Relaxed point defects in Re2Fe7 (P-3m1)

Each is one defect in a periodic cell, named by the atoms that it adds and removes. Nearby atoms may have rearranged, and its site needn't be the most stable one. Unless it was free, the lattice is the bulk crystal's, which may come from another functional.

One Re vacancy (Fe63Re17, net moment 163.3 μB), relaxed in r2SCAN:
80
Lattice="6.2098 -3.5852 -7.5771 0 7.1705 -7.5771 6.2098 3.5852 7.5771" pbc="T T T"
Fe 6.21 3.602 -12.694
Re 6.21 1.208 -11.803
Re 4.164 4.794 -11.808
Re 8.256 4.794 -11.808
Fe 6.21 3.764 -10.084
Fe 6.21 1.207 -9.208
Fe 4.109 4.763 -9.214
Fe 8.31 4.763 -9.214
Fe 6.21 5.975 -8.475
Fe 6.21 -1.195 -8.357
Fe 4.15 2.391 -8.376
Fe 8.269 2.391 -8.376
Fe 2.076 5.984 -8.376
Fe 10.344 5.984 -8.376
Fe 6.21 -3.579 -7.576
Fe 4.145 -0.003 -7.576
Fe 8.274 -0.003 -7.576
Fe 2.07 3.586 -7.566
Fe 6.21 3.594 -7.591
Fe 10.349 3.586 -7.566
Fe 6.21 1.183 -6.771
Fe 4.149 4.786 -6.777
Fe 8.271 4.786 -6.777
Fe 4.141 2.391 -5.938
Fe 8.279 2.391 -5.938
Fe 2.071 5.976 -5.938
Fe 6.21 5.975 -5.944
Fe 10.348 5.976 -5.938
Fe 6.21 -1.195 -5.816
Fe 4.154 -0.008 -5.117
Fe 8.266 -0.008 -5.117
Fe 6.21 3.538 -5.103
Fe 2.068 3.584 -5.117
Fe 10.351 3.584 -5.117
Fe 4.099 7.194 -5.103
Fe 8.32 7.194 -5.103
Re 2.081 1.189 -4.226
Re 6.21 1.168 -4.231
Re 10.339 1.189 -4.226
Re 4.136 4.778 -4.236
Re 8.284 4.778 -4.236
Re 6.21 8.371 -4.236
Re 6.21 5.975 -3.356
Re 4.153 2.366 -3.332
Re 8.267 2.366 -3.332
Re 2.055 5.999 -3.332
Re 10.364 5.999 -3.332
Fe 4.294 -0.089 -2.507
Fe 8.125 -0.089 -2.507
Fe 2.077 3.589 -2.451
Fe 10.343 3.589 -2.451
Fe 6.21 3.596 -2.442
Fe 4.15 7.165 -2.442
Fe 8.27 7.165 -2.442
Fe 2.08 1.189 -1.631
Fe 6.21 1.23 -1.637
Fe 10.339 1.189 -1.631
Fe 4.139 4.78 -1.634
Fe 8.281 4.78 -1.634
Fe 6.21 8.367 -1.634
Fe 4.135 2.381 -0.799
Fe 8.285 2.381 -0.799
Fe 6.21 5.975 -0.793
Fe 4.148 -0.004 -0.013
Fe 8.272 -0.004 -0.013
Fe 6.21 3.585 0.011
Fe 2.06 1.201 0.806
Fe 6.21 1.184 0.8
Fe 10.36 1.201 0.806
Fe 4.133 4.776 0.805
Fe 8.287 4.776 0.805
Fe 6.21 8.374 0.805
Fe 4.14 2.389 1.639
Fe 8.279 2.389 1.639
Fe 6.21 5.975 1.645
Fe 6.21 3.587 2.46
Re 4.112 2.391 4.245
Re 8.308 2.391 4.245
Re 6.21 5.975 4.251
Fe 6.21 3.577 5.126

One Fe vacancy (Fe62Re18, net moment 160.4 μB), relaxed in r2SCAN:
80
Lattice="6.2098 -3.5852 -7.5771 0 7.1705 -7.5771 6.2098 3.5852 7.5771" pbc="T T T"
Fe 6.21 3.585 -15.05
Re 6.21 1.265 -11.846
Re 4.2 4.746 -11.846
Re 8.22 4.746 -11.846
Fe 6.21 3.585 -10.051
Fe 6.21 1.196 -9.223
Fe 4.141 4.78 -9.223
Fe 8.279 4.78 -9.223
Fe 6.21 -1.207 -8.373
Fe 4.143 2.392 -8.363
Fe 8.277 2.392 -8.363
Fe 2.059 5.982 -8.373
Fe 6.21 5.972 -8.363
Fe 10.36 5.982 -8.373
Fe 4.149 -0.002 -7.573
Fe 8.271 -0.002 -7.573
Fe 2.072 3.594 -7.573
Fe 6.21 3.585 -7.575
Fe 10.347 3.594 -7.573
Fe 4.134 7.164 -7.573
Fe 8.286 7.164 -7.573
Fe 6.21 1.196 -6.789
Fe 4.141 4.78 -6.789
Fe 8.279 4.78 -6.789
Fe 6.21 -1.266 -5.928
Fe 4.138 2.389 -5.934
Fe 8.282 2.389 -5.934
Fe 2.008 6.011 -5.928
Fe 6.21 5.978 -5.934
Fe 10.411 6.011 -5.928
Fe 4.147 -0.008 -5.127
Fe 8.273 -0.008 -5.127
Fe 2.067 3.595 -5.127
Fe 6.21 3.585 -5.133
Fe 10.353 3.595 -5.127
Fe 4.13 7.168 -5.127
Fe 8.29 7.168 -5.127
Re 2.069 1.194 -4.236
Re 6.21 1.192 -4.248
Re 10.351 1.194 -4.236
Re 4.138 4.782 -4.248
Re 8.282 4.782 -4.248
Re 6.21 8.367 -4.236
Re 6.21 -1.197 -3.327
Re 4.141 2.391 -3.34
Re 8.279 2.391 -3.34
Re 2.068 5.976 -3.327
Re 6.21 5.975 -3.34
Re 10.351 5.976 -3.327
Fe 6.21 3.585 -2.452
Fe 4.14 0.004 -2.448
Fe 8.279 0.004 -2.448
Fe 2.074 3.584 -2.448
Fe 10.346 3.584 -2.448
Fe 4.143 7.168 -2.448
Fe 8.277 7.168 -2.448
Fe 2.059 1.189 -1.645
Fe 6.21 1.194 -1.639
Fe 10.361 1.189 -1.645
Fe 4.139 4.781 -1.639
Fe 8.281 4.781 -1.639
Fe 6.21 8.378 -1.645
Fe 4.14 2.39 -0.8
Fe 8.28 2.39 -0.8
Fe 6.21 5.976 -0.8
Fe 6.21 3.585 0.002
Fe 2.091 1.207 0.8
Fe 6.21 1.192 0.797
Fe 10.329 1.207 0.8
Fe 4.137 4.782 0.797
Fe 8.283 4.782 0.797
Fe 6.21 8.342 0.8
Fe 4.139 2.389 1.635
Fe 8.281 2.389 1.635
Fe 6.21 5.977 1.635
Fe 6.21 3.585 2.46
Re 4.101 2.367 4.217
Re 8.319 2.367 4.217
Re 6.21 6.021 4.217
Fe 6.21 3.585 5.121
